Relaxed structures: AgInS2O8

In AgInS2O8, every In atom was replaced by Al, Sc or Y. Each began in the structure of AgInS2O8, and the atoms and the lattice relaxed within its symmetry.

AgAlS2O8 (C2/m), relaxed in PBEsol (GPAW):
{"group": "C2/m", "cell": {"a": 8.002, "b": 5.067, "c": 7.386, "beta": 92.93}, "sites": [["Ag", "2a", 0, 0, 0], ["Al", "2c", 0, 0, 0.5], ["O", "4i", 0.2234, 0, 0.4402], ["O", "4i", 0.2343, 0.5, 0.889], ["O", "8j", 0.0466, 0.261, 0.6826], ["S", "4i", 0.1566, 0.5, 0.7062]]}

AgScS2O8 (C2/m), relaxed in PBEsol (GPAW):
{"group": "C2/m", "cell": {"a": 8.534, "b": 5.351, "c": 7.528, "beta": 96.55}, "sites": [["Ag", "2a", 0, 0, 0], ["O", "4i", 0.2209, 0, 0.4188], ["O", "4i", 0.2499, 0, 0.0977], ["O", "8j", 0.0652, 0.2737, 0.6935], ["S", "4i", 0.1684, 0.5, 0.7206], ["Sc", "2c", 0, 0, 0.5]]}

AgYS2O8 (C2/m), relaxed in PBEsol (GPAW):
{"group": "C2/m", "cell": {"a": 8.863, "b": 5.57, "c": 7.674, "beta": 98.76}, "sites": [["Ag", "2a", 0, 0, 0], ["O", "4i", 0.2218, 0, 0.4052], ["O", "4i", 0.2414, 0, 0.0897], ["O", "8j", 0.0744, 0.2825, 0.7025], ["S", "4i", 0.1741, 0.5, 0.7305], ["Y", "2c", 0, 0, 0.5]]}

AgYS2O8 (C2/m), held on the lattice of AgInS2O8, relaxed in r2SCAN (VASP):
{"group": "C2/m", "cell": {"a": 8.214, "b": 5.337, "c": 7.383, "beta": 90.11}, "sites": [["Ag", "2a", 0, 0, 0], ["O", "4i", 0.2143, 0.5, 0.0827], ["O", "4i", 0.2415, 0.5, 0.413], ["O", "8j", 0.0254, 0.2757, 0.2723], ["S", "4i", 0.1315, 0.5, 0.2534], ["Y", "2c", 0, 0, 0.5]]}

AgYS2O8 (C2/m), held on the lattice of AgInS2O8, relaxed in PBEsol (GPAW):
{"group": "C2/m", "cell": {"a": 8.287, "b": 5.343, "c": 7.442, "beta": 92.26}, "sites": [["Ag", "2a", 0, 0, 0], ["O", "4i", 0.2296, 0.5, 0.9169], ["O", "4i", 0.249, 0.5, 0.5861], ["O", "8j", 0.0358, 0.2739, 0.7245], ["S", "4i", 0.1425, 0.5, 0.7439], ["Y", "2c", 0, 0, 0.5]]}
